Relaxed structures from a DFT study of the reaction O-H* + O-HfCl3* → (O)2HfCl2* + HCl (later ligand exchange; following O-H* + HfCl4 → O-HfCl3* + HCl; the grafted Hf is bonded to one O and one OH of the surface) on Si(100)-(2×1), with one OH and one H on each dimer, and every OH on the same side of the row

They can include metastable forms and reference structures, such as a clean host or a free molecule. Learned potentials proposed many of the starting structures, and made any amorphous part.

A slab (Cl2H22HfO4Si56), relaxed in r2SCAN+rVV10 with the first 32 atoms held:
85
Lattice="10.8715 0 0 0 10.8715 0 0 0 27.5" pbc="T T F"
H 0.806 0.806 6.005
H 6.239 0.804 6
H 1.912 1.912 6.005
H 7.35 1.914 6
H 3.524 3.524 6.005
H 8.957 3.522 6
H 4.63 4.63 6.005
H 10.068 4.632 6
H 0.804 6.239 6
H 6.242 6.242 6.005
H 7.348 7.348 6.005
H 1.914 7.35 6
H 3.522 8.957 6
H 8.959 8.959 6.005
H 4.632 10.068 6
H 10.066 10.066 6.005
Si 0 0 6.928
Si 5.436 0 6.928
Si 2.718 2.718 6.928
Si 8.154 2.718 6.928
Si 0 5.436 6.928
Si 5.436 5.436 6.928
Si 2.718 8.154 6.928
Si 8.154 8.154 6.928
Si 4.077 1.359 8.287
Si 9.513 1.359 8.287
Si 1.359 4.077 8.287
Si 6.795 4.077 8.287
Si 4.077 6.795 8.287
Si 9.513 6.795 8.287
Si 1.359 9.513 8.287
Si 6.795 9.513 8.287
Si 8.133 0.024 9.645
Si 5.468 2.7 9.641
Si 10.846 2.74 9.642
Si 8.164 5.412 9.645
Si 2.695 5.461 9.642
Si 0.024 8.143 9.645
Si 5.413 8.174 9.645
Si 2.737 10.838 9.641
Si 1.346 1.342 10.911
Si 4.093 4.09 10.912
Si 6.78 6.788 10.932
Si 9.518 9.525 10.932
Si 6.803 1.365 11.082
Si 9.501 4.072 11.075
Si 1.364 6.806 11.076
Si 4.073 9.504 11.083
Si 2.76 2.675 12.179
Si 8.179 8.127 12.224
Si 10.862 0.017 12.278
Si 5.416 5.446 12.281
Si 10.867 5.44 12.446
Si 8.157 2.719 12.5
Si 2.722 8.148 12.5
Si 5.445 10.865 12.461
Si 1.455 3.981 13.591
Si 4.021 1.417 13.713
Si 6.724 4.154 13.74
Si 9.451 6.849 13.736
Si 6.875 9.42 13.672
Si 1.289 9.584 13.736
Si 9.572 1.306 13.803
Si 4.13 6.732 13.809
Si 2.229 0.503 14.935
Si 0.565 2.254 14.92
Si 4.934 3.208 14.937
Si 3.179 4.869 14.927
Si 10.374 8.65 14.945
Si 8.627 10.326 14.95
Si 7.651 5.942 14.957
Si 5.957 7.68 14.974
H 2.594 0.17 16.345
H 5.267 2.837 16.345
H 10.735 8.293 16.35
H 8.026 5.566 16.351
O 0.375 2.878 16.459
O 2.537 5.034 16.459
O 5.547 8.189 16.494
O 7.997 10.587 16.474
H 6.121 8.868 16.866
H 8.581 0.091 17.139
Hf 1.24 4.177 17.581
Cl 10.542 5.729 18.337
Cl 2.328 3.043 19.301

A slab (Cl2H22HfO4Si56), relaxed in r2SCAN+rVV10 with the first 32 atoms held:
85
Lattice="10.8715 0 0 0 10.8715 0 0 0 27.5" pbc="T T F"
H 0.806 0.806 6.005
H 6.239 0.804 6
H 1.912 1.912 6.005
H 7.35 1.914 6
H 3.524 3.524 6.005
H 8.957 3.522 6
H 4.63 4.63 6.005
H 10.068 4.632 6
H 0.804 6.239 6
H 6.242 6.242 6.005
H 7.348 7.348 6.005
H 1.914 7.35 6
H 3.522 8.957 6
H 8.959 8.959 6.005
H 4.632 10.068 6
H 10.066 10.066 6.005
Si 0 0 6.928
Si 5.436 0 6.928
Si 2.718 2.718 6.928
Si 8.154 2.718 6.928
Si 0 5.436 6.928
Si 5.436 5.436 6.928
Si 2.718 8.154 6.928
Si 8.154 8.154 6.928
Si 4.077 1.359 8.287
Si 9.513 1.359 8.287
Si 1.359 4.077 8.287
Si 6.795 4.077 8.287
Si 4.077 6.795 8.287
Si 9.513 6.795 8.287
Si 1.359 9.513 8.287
Si 6.795 9.513 8.287
Si 8.133 0.022 9.646
Si 5.47 2.693 9.639
Si 10.846 2.741 9.641
Si 8.163 5.419 9.647
Si 2.694 5.461 9.641
Si 0.017 8.144 9.647
Si 5.414 8.174 9.646
Si 2.743 10.837 9.639
Si 1.352 1.342 10.902
Si 4.094 4.084 10.902
Si 6.785 6.797 10.941
Si 9.51 9.523 10.941
Si 6.802 1.357 11.086
Si 9.501 4.077 11.072
Si 1.359 6.807 11.072
Si 4.079 9.505 11.086
Si 2.761 2.675 12.175
Si 0.002 0.015 12.266
Si 5.421 5.433 12.266
Si 8.162 8.145 12.258
Si 10.861 5.446 12.447
Si 8.16 2.718 12.491
Si 2.718 8.148 12.491
Si 5.45 10.857 12.478
Si 1.453 3.983 13.583
Si 4.019 1.417 13.71
Si 6.726 4.147 13.733
Si 9.451 6.856 13.747
Si 6.872 9.436 13.744
Si 1.289 9.581 13.734
Si 9.585 1.306 13.775
Si 4.13 6.722 13.775
Si 2.229 0.502 14.931
Si 0.567 2.254 14.909
Si 4.934 3.207 14.931
Si 3.182 4.869 14.909
Si 7.649 5.932 14.955
Si 5.943 7.655 14.98
Si 10.375 8.659 14.955
Si 8.652 10.365 14.979
H 2.592 0.173 16.343
H 5.264 2.844 16.342
O 0.379 2.882 16.449
O 2.555 5.058 16.449
H 8.01 5.552 16.353
H 10.756 8.298 16.353
O 5.557 8.183 16.5
O 8.124 10.752 16.5
H 8.748 0.304 17.094
H 5.126 7.561 17.092
Hf 1.246 4.19 17.557
Cl 10.558 5.749 18.315
Cl 2.351 3.084 19.282

A slab (Cl2H22HfO4Si56), relaxed in r2SCAN+rVV10 with the first 32 atoms held:
85
Lattice="10.8715 0 0 0 10.8715 0 0 0 27.5" pbc="T T F"
H 0.806 0.806 6.005
H 6.239 0.804 6
H 1.912 1.912 6.005
H 7.35 1.914 6
H 3.524 3.524 6.005
H 8.957 3.522 6
H 4.63 4.63 6.005
H 10.068 4.632 6
H 0.804 6.239 6
H 6.242 6.242 6.005
H 7.348 7.348 6.005
H 1.914 7.35 6
H 3.522 8.957 6
H 8.959 8.959 6.005
H 4.632 10.068 6
H 10.066 10.066 6.005
Si 0 0 6.928
Si 5.436 0 6.928
Si 2.718 2.718 6.928
Si 8.154 2.718 6.928
Si 0 5.436 6.928
Si 5.436 5.436 6.928
Si 2.718 8.154 6.928
Si 8.154 8.154 6.928
Si 4.077 1.359 8.287
Si 9.513 1.359 8.287
Si 1.359 4.077 8.287
Si 6.795 4.077 8.287
Si 4.077 6.795 8.287
Si 9.513 6.795 8.287
Si 1.359 9.513 8.287
Si 6.795 9.513 8.287
Si 8.133 0.023 9.646
Si 5.468 2.7 9.641
Si 10.846 2.74 9.642
Si 8.164 5.412 9.645
Si 2.695 5.461 9.642
Si 0.024 8.143 9.645
Si 5.413 8.174 9.645
Si 2.737 10.838 9.641
Si 1.346 1.342 10.91
Si 4.093 4.089 10.912
Si 6.781 6.788 10.933
Si 9.518 9.525 10.933
Si 6.803 1.365 11.082
Si 9.501 4.072 11.076
Si 1.363 6.806 11.076
Si 4.074 9.504 11.083
Si 2.76 2.675 12.179
Si 8.178 8.127 12.227
Si 10.862 0.017 12.279
Si 5.416 5.445 12.28
Si 10.866 5.44 12.446
Si 8.157 2.718 12.5
Si 2.722 8.148 12.499
Si 5.446 10.864 12.461
Si 1.455 3.981 13.59
Si 4.021 1.417 13.712
Si 6.724 4.153 13.74
Si 9.452 6.849 13.738
Si 6.875 9.42 13.675
Si 1.29 9.584 13.735
Si 9.573 1.306 13.804
Si 4.129 6.731 13.807
Si 2.229 0.503 14.935
Si 0.566 2.255 14.922
Si 4.934 3.208 14.936
Si 3.178 4.869 14.927
Si 10.375 8.65 14.945
Si 7.65 5.942 14.957
Si 5.955 7.678 14.973
Si 8.629 10.326 14.951
H 2.596 0.169 16.344
H 5.267 2.836 16.345
H 8.021 5.564 16.352
H 10.736 8.296 16.351
O 0.376 2.88 16.461
O 2.536 5.036 16.458
O 5.54 8.182 16.494
O 8.003 10.585 16.477
H 6.114 8.856 16.873
H 8.591 0.082 17.141
Hf 1.228 4.192 17.577
Cl 10.521 5.757 18.291
Cl 2.299 3.083 19.322
